Relaxed point defects in TiCa4N4 (P-1)

Each is one defect in a periodic cell, named by the atoms that it adds and removes. Nearby atoms may have rearranged, and its site needn't be the most stable one. Unless it was free, the lattice is the bulk crystal's, which may come from another functional.

One N vacancy (Ca32N31Ti8, net moment 1 μB), relaxed in r2SCAN:
71
Lattice="-9.6913 5.57 0.0073 6.5982 3.1971 -8.4801 -17.2918 3.1981 -8.4734" pbc="T T T"
Ca -11.535 7.323 -15.433
Ti -19.077 10.582 -14.879
N -18.406 9.046 -13.859
N -12.482 9.089 -13.856
N -10.355 6.124 -13.642
Ca -22.172 10.388 -13.612
Ca -16.219 10.384 -13.594
Ca -14.314 7.532 -13.361
Ca -8.379 7.554 -13.385
Ca -17.393 7.645 -12.088
Ca -11.406 7.649 -12.112
Ca -9.533 4.798 -11.801
Ca -3.556 4.811 -11.833
N -21.382 8.989 -11.796
N -15.369 9.011 -11.772
N -9.405 9.007 -11.755
N -13.277 6.108 -11.589
N -7.327 6.089 -11.534
Ti -12.629 4.559 -10.551
Ti -6.657 4.543 -10.526
Ti -0.685 4.556 -10.536
Ca -14.084 7.881 -10.095
N -17.928 9.029 -10.134
N -11.969 9.048 -10.141
N -23.901 9.051 -10.118
N -5.997 9.058 -10.147
Ca -20.142 7.932 -9.984
Ca -8.175 7.899 -9.965
N -11.323 4.841 -9.155
N -17.364 4.897 -9.127
N 0.555 4.871 -9.083
N -5.453 4.858 -9.036
Ca -23.22 7.2 -8.626
Ca -17.334 7.21 -8.622
Ca -11.294 7.183 -8.646
Ca -5.277 7.234 -8.634
Ca -15.138 4.686 -8.294
Ca -3.175 4.72 -8.317
Ca -9.105 4.757 -8.335
Ca 2.839 4.751 -8.325
N -20.933 7.097 -7.878
N -3.001 7.062 -7.88
N -9.007 7.085 -7.836
Ca -12.214 4.059 -7.027
Ca -0.266 4.051 -6.982
Ca -6.314 4.179 -6.915
N -14.396 2.89 -6.811
N -8.439 2.932 -6.816
N -2.443 2.89 -6.791
N 3.52 2.914 -6.828
Ti -19.726 7.427 -6.406
Ti -13.659 7.384 -6.381
Ti -7.756 7.418 -6.399
N -13.022 5.892 -5.389
N -7.101 5.878 -5.363
N -5.024 2.937 -5.257
N -11.003 2.981 -5.183
N 0.974 2.969 -5.167
Ca -16.859 7.153 -5.136
Ca -10.817 7.17 -5.14
Ca -2.992 4.323 -4.861
Ca -8.984 4.325 -4.848
Ca -12.066 4.45 -3.622
Ca -6.083 4.45 -3.615
Ca -4.195 1.602 -3.331
Ca 1.788 1.608 -3.321
N -10.041 5.8 -3.309
N -7.955 2.907 -3.073
N -1.994 2.902 -3.099
Ti -1.321 1.361 -2.086
Ca -8.797 4.689 -1.511
